Relaxed structures: Pnma SrZnO2(001) on Pnnm FeAs2(010)

3 cells of SrZnO2(001) on 4 of FeAs2(010), with [100] along [101]; the film is strained by +4.6% and −0.9% in the plane and −0.9% along its normal. The learned potential PET-MAD placed the film on the substrate, for up to three pairs of terminations. DFT then relaxed up to 6 Å on each side of the interface, with the rest of the substrate held and the rest of the film rigid, and the same atoms of each slab alone.

The interface (64 As, 32 Fe, 48 O, 24 Sr and 24 Zn atoms), relaxed in r2SCAN+rVV10:
192
Lattice="2.8636 5.2411 0 -8.5907 5.2411 0 0 0 60.48" pbc="T T F"
As -5.724 4.291 7.726
As -2.861 4.291 7.726
As 0.003 4.291 7.726
As -5.724 9.532 7.726
Fe -4.296 2.688 8.685
Fe -1.433 2.688 8.685
Fe 1.431 2.688 8.685
Fe -4.296 7.929 8.685
As 0.005 0.962 9.369
As -5.722 6.203 9.369
As -2.859 6.203 9.369
As 0.005 6.203 9.369
As -4.294 3.563 10.756
As -1.43 3.563 10.756
As 1.433 3.563 10.756
As -4.294 8.804 10.756
Fe 0.003 0.005 11.545
Fe -5.724 5.246 11.545
Fe -2.861 5.246 11.545
Fe 0.003 5.246 11.545
As -1.43 1.667 12.362
As -7.157 6.908 12.362
As -4.293 6.908 12.362
As -1.43 6.908 12.362
As -5.727 4.306 13.682
As -2.864 4.306 13.682
As 0 4.306 13.682
As -5.727 9.547 13.682
Fe -4.295 2.621 14.5
Fe -1.432 2.621 14.5
Fe 1.432 2.621 14.5
Fe -4.295 7.862 14.5
As 0 0.935 15.318
As -5.727 6.177 15.318
As -2.864 6.177 15.318
As 0 6.177 15.318
As -4.295 3.556 16.658
As -1.432 3.556 16.658
As 1.432 3.556 16.658
As -4.295 8.797 16.658
Fe 0 0 17.476
Fe -5.727 5.241 17.476
Fe -2.864 5.241 17.476
Fe 0 5.241 17.476
As -1.432 1.685 18.294
As -7.159 6.926 18.294
As -4.295 6.926 18.294
As -1.432 6.926 18.294
As -5.727 4.306 19.634
As -2.864 4.306 19.634
As 0 4.306 19.634
As -5.727 9.547 19.634
Fe -4.295 2.621 20.452
Fe -1.432 2.621 20.452
Fe 1.432 2.621 20.452
Fe -4.295 7.862 20.452
As 0 0.935 21.27
As -5.727 6.177 21.27
As -2.864 6.177 21.27
As 0 6.177 21.27
As -4.295 3.556 22.61
As -1.432 3.556 22.61
As 1.432 3.556 22.61
As -4.295 8.797 22.61
Fe 0 0 23.428
Fe -5.727 5.241 23.428
Fe -2.864 5.241 23.428
Fe 0 5.241 23.428
As -1.432 1.685 24.246
As -7.159 6.926 24.246
As -4.295 6.926 24.246
As -1.432 6.926 24.246
As -5.733 4.279 25.57
As -2.867 4.278 25.559
As -0.001 4.311 25.597
As -5.727 9.531 25.577
Fe -1.431 2.629 26.413
Fe 1.416 2.633 26.405
Fe -1.429 7.843 26.409
Fe -4.301 7.851 26.413
As -0.003 0.938 27.19
As -5.747 6.179 27.172
As -2.879 6.155 27.173
As 0.013 6.181 27.254
As -4.337 3.604 28.51
As -1.421 3.6 28.582
As 1.432 3.595 28.57
As -4.315 8.793 28.571
Fe -5.763 5.279 29.246
Fe -2.962 5.249 29.274
Fe -8.541 5.294 29.282
Fe 0.072 5.32 29.466
As -1.531 6.876 29.973
As -1.409 1.749 30.171
As -7.181 6.969 30.152
As -4.354 6.798 30.264
O 0.492 4.822 31.598
O -1.632 7.474 31.714
O -4.578 9.522 31.866
Zn 2.237 4.476 32.404
Zn -3.561 7.996 32.424
Zn -0.368 6.207 32.641
Sr -3.417 4.426 32.672
Sr -0.426 2.874 32.822
Sr -6.312 6.134 32.903
O 1.696 3.227 33.933
O -1.296 4.978 33.923
O -4.033 6.69 33.856
O -2.63 2.334 34.001
O 0.118 0.677 34.093
O -5.428 4.062 34.062
Sr -1.973 7.092 35.249
Sr -4.811 8.855 35.226
Zn -1.965 3.67 35.325
Sr 0.914 5.335 35.318
Zn -4.756 5.404 35.323
Zn 0.907 1.941 35.351
O -0.335 3.132 36.313
O -3.18 4.842 36.337
O -6.039 6.588 36.275
O 2.488 4.725 37.224
O -0.375 6.472 37.224
O -3.239 8.219 37.224
Sr 1.263 2.489 38.237
Sr -1.6 4.236 38.237
Zn 1.233 5.891 38.233
Sr -4.464 5.983 38.237
Zn -1.631 7.638 38.233
Zn -4.495 9.385 38.233
O -0.923 1.997 39.466
O -3.787 3.744 39.466
O -6.651 5.491 39.466
O 0.51 4.617 39.661
O -2.353 6.364 39.661
O -5.217 8.111 39.661
Zn -0.2 3.269 40.894
Zn -3.064 5.016 40.894
Sr 2.694 5.108 40.89
Zn -5.927 6.763 40.894
Sr -0.17 6.855 40.89
Sr -3.033 8.602 40.89
O 1.055 2.105 41.904
O -1.809 3.852 41.904
O -4.672 5.599 41.904
O 1.114 5.749 42.829
O -1.749 7.496 42.829
O -4.613 9.243 42.829
Sr -0.524 2.741 43.842
Sr -3.387 4.488 43.842
Zn 2.368 4.583 43.839
Sr -6.251 6.235 43.842
Zn -0.496 6.33 43.839
Zn -3.359 8.078 43.839
O 1.661 3.234 45.071
O -1.203 4.981 45.071
O -4.066 6.729 45.071
O 0.225 0.616 45.267
O -2.639 2.363 45.267
O -5.502 4.11 45.267
Zn 0.937 1.962 46.5
Zn -1.926 3.709 46.5
Sr 0.907 5.362 46.496
Zn -4.79 5.456 46.5
Sr -1.956 7.109 46.496
Sr -4.82 8.856 46.496
O -0.317 3.127 47.51
O -3.181 4.874 47.51
O -6.044 6.621 47.51
O 2.475 4.717 48.412
O -0.388 6.464 48.412
O -3.252 8.211 48.412
Zn 1.269 5.958 49.37
Zn -1.595 7.705 49.37
Zn -4.458 9.452 49.37
Sr 1.328 2.583 49.5
Sr -1.535 4.33 49.5
Sr -4.399 6.077 49.5
O -0.877 2.065 50.546
O -3.741 3.812 50.546
O -6.604 5.559 50.546
O 0.604 4.793 50.954
O -2.259 6.54 50.954
O -5.123 8.287 50.954
Sr -0.027 0.119 51.916
Sr -2.891 1.866 51.916
Sr -5.754 3.613 51.916
Zn -0.104 3.445 52.227
Zn -2.968 5.193 52.227
Zn -5.831 6.94 52.227
O 1.044 2.112 52.85
O -1.819 3.859 52.85
O -4.683 5.606 52.85

The strained slab of Pnma SrZnO2(001) alone (48 O, 24 Sr and 24 Zn atoms), relaxed in r2SCAN+rVV10:
96
Lattice="2.8636 5.2411 0 -8.5907 5.2411 0 0 0 34.56" pbc="T T F"
O 1.117 5.819 6.792
O -1.747 7.566 6.792
O -4.611 9.313 6.792
Zn 2.26 4.48 7.423
Zn -0.603 6.228 7.424
Zn -3.467 7.974 7.423
Sr -0.682 2.551 7.73
Sr -3.545 4.298 7.73
Sr -6.41 6.045 7.731
O 1.551 3.11 8.684
O -1.312 4.857 8.684
O -4.176 6.605 8.684
O 0.162 0.597 9.097
O -2.701 2.344 9.097
O -5.565 4.091 9.097
Sr 0.822 5.322 10.159
Sr -2.042 7.069 10.159
Sr -4.905 8.815 10.158
Zn 0.879 1.944 10.279
Zn -1.984 3.691 10.279
Zn -4.847 5.438 10.279
O -0.321 3.195 11.227
O -3.184 4.942 11.227
O -6.048 6.69 11.227
O 2.466 4.774 12.139
O -0.398 6.521 12.139
O -3.262 8.268 12.139
Zn 1.21 5.94 13.148
Zn -1.654 7.687 13.148
Zn -4.517 9.434 13.148
Sr 1.241 2.538 13.151
Sr -1.623 4.285 13.151
Sr -4.487 6.032 13.151
O -0.946 2.046 14.381
O -3.81 3.793 14.381
O -6.673 5.54 14.381
O 0.488 4.666 14.576
O -2.376 6.413 14.576
O -5.239 8.16 14.576
Zn -0.223 3.318 15.809
Zn -3.086 5.065 15.809
Sr 2.671 5.157 15.805
Zn -5.95 6.812 15.809
Sr -0.192 6.905 15.805
Sr -3.056 8.652 15.805
O 1.032 2.154 16.819
O -1.831 3.901 16.819
O -4.695 5.648 16.819
O 1.092 5.798 17.744
O -1.772 7.545 17.744
O -4.635 9.292 17.744
Sr -0.546 2.79 18.757
Sr -3.41 4.537 18.757
Zn 2.346 4.633 18.753
Sr -6.273 6.284 18.757
Zn -0.518 6.38 18.753
Zn -3.382 8.127 18.753
O 1.638 3.284 19.985
O -1.226 5.031 19.985
O -4.089 6.778 19.985
O 0.203 0.665 20.182
O -2.661 2.412 20.182
O -5.525 4.159 20.182
Zn 0.915 2.011 21.415
Zn -1.949 3.758 21.415
Sr 0.885 5.411 21.411
Zn -4.812 5.505 21.415
Sr -1.979 7.158 21.411
Sr -4.842 8.905 21.411
O -0.34 3.176 22.424
O -3.203 4.923 22.424
O -6.067 6.67 22.424
O 2.453 4.766 23.327
O -0.411 6.513 23.327
O -3.274 8.26 23.327
Zn 1.246 6.007 24.285
Zn -1.617 7.754 24.285
Zn -4.481 9.501 24.285
Sr 1.306 2.632 24.415
Sr -1.558 4.379 24.415
Sr -4.421 6.127 24.415
O -0.9 2.114 25.46
O -3.763 3.861 25.46
O -6.627 5.608 25.46
O 0.582 4.842 25.869
O -2.282 6.589 25.869
O -5.145 8.336 25.869
Sr -0.05 0.168 26.831
Sr -2.913 1.915 26.831
Sr -5.777 3.662 26.831
Zn -0.127 3.495 27.142
Zn -2.99 5.242 27.142
Zn -5.854 6.989 27.142
O 1.022 2.161 27.765
O -1.842 3.908 27.765
O -4.706 5.655 27.765
